Relaxed structures from a DFT study of BCl3 adsorbed on bare MgO(100)

They can include metastable forms and reference structures, such as a clean host or a free molecule. Learned potentials proposed many of the starting structures, and made any amorphous part.

A slab (BCl3Mg48O48), relaxed in r2SCAN+rVV10 with the first 32 atoms held:
100
Lattice="11.8655 0 0 0 11.8655 0 0 0 25" pbc="T T F"
O 1.464 1.476 5
O 4.431 1.476 5
O 7.397 1.476 5
O 10.364 1.476 5
Mg 2.948 2.96 5.04
Mg 5.915 2.96 5.04
Mg 8.881 2.96 5.04
Mg 11.847 2.96 5.04
O 1.464 4.442 5
O 4.431 4.442 5
O 7.397 4.442 5
O 10.364 4.442 5
Mg 2.948 5.926 5.04
Mg 5.915 5.926 5.04
Mg 8.881 5.926 5.04
Mg 11.847 5.926 5.04
O 1.464 7.408 5
O 4.431 7.408 5
O 7.397 7.408 5
O 10.364 7.408 5
Mg 2.948 8.892 5.04
Mg 5.915 8.892 5.04
Mg 8.881 8.892 5.04
Mg 11.847 8.892 5.04
O 1.464 10.375 5
O 4.431 10.375 5
O 7.397 10.375 5
O 10.364 10.375 5
Mg 2.948 11.859 5.04
Mg 5.915 11.859 5.04
Mg 8.881 11.859 5.04
Mg 11.847 11.859 5.04
Mg 10.356 1.475 7.031
Mg 1.463 1.476 7.131
Mg 4.432 1.476 7.114
Mg 7.4 1.477 7.147
O 2.945 2.963 7.112
O 5.915 2.961 7.115
Mg 1.47 4.448 7.121
Mg 4.433 4.445 7.118
Mg 7.393 4.447 7.123
Mg 10.363 4.439 7.139
O 2.949 5.926 7.117
O 5.911 5.928 7.112
O 8.881 5.923 7.114
O 11.853 5.923 7.113
Mg 1.468 7.409 7.118
Mg 4.431 7.409 7.116
Mg 7.395 7.408 7.119
Mg 10.365 7.409 7.115
O 2.948 8.891 7.116
O 5.91 8.888 7.112
O 8.881 8.893 7.114
O 11.853 8.894 7.114
Mg 1.469 10.371 7.122
Mg 4.432 10.372 7.118
Mg 7.392 10.37 7.121
Mg 10.364 10.378 7.141
O 2.944 11.855 7.113
O 5.915 11.857 7.115
O 8.904 0.017 7.162
O 11.82 0.021 7.159
O 8.905 2.935 7.164
O 11.82 2.931 7.158
O 1.462 1.478 9.189
O 4.426 1.476 9.228
O 7.388 1.477 9.216
Mg 2.962 2.958 9.197
Mg 5.901 2.959 9.204
O 4.429 4.442 9.231
O 10.384 4.443 9.2
O 1.484 4.456 9.236
O 7.372 4.472 9.215
Mg 2.954 5.929 9.204
Mg 5.911 5.931 9.2
Mg 8.883 5.938 9.202
Mg 11.848 5.938 9.199
O 1.465 7.409 9.232
O 4.431 7.409 9.234
O 7.399 7.408 9.23
O 10.365 7.408 9.228
Mg 2.954 8.888 9.203
Mg 5.91 8.886 9.198
Mg 8.882 8.879 9.201
Mg 11.847 8.88 9.199
O 7.37 10.344 9.21
O 1.484 10.361 9.236
O 4.429 10.376 9.231
O 10.383 10.373 9.204
Mg 2.961 11.86 9.198
Mg 5.9 11.858 9.203
Mg 0.058 3.027 9.267
Mg 8.793 3.049 9.308
Mg 0.059 11.791 9.28
Mg 8.789 11.766 9.3
O 10.339 1.47 9.739
B 10.213 1.457 11.155
Cl 9.275 2.989 11.81
Cl 9.181 11.839 11.793
Cl 0.019 1.384 11.993
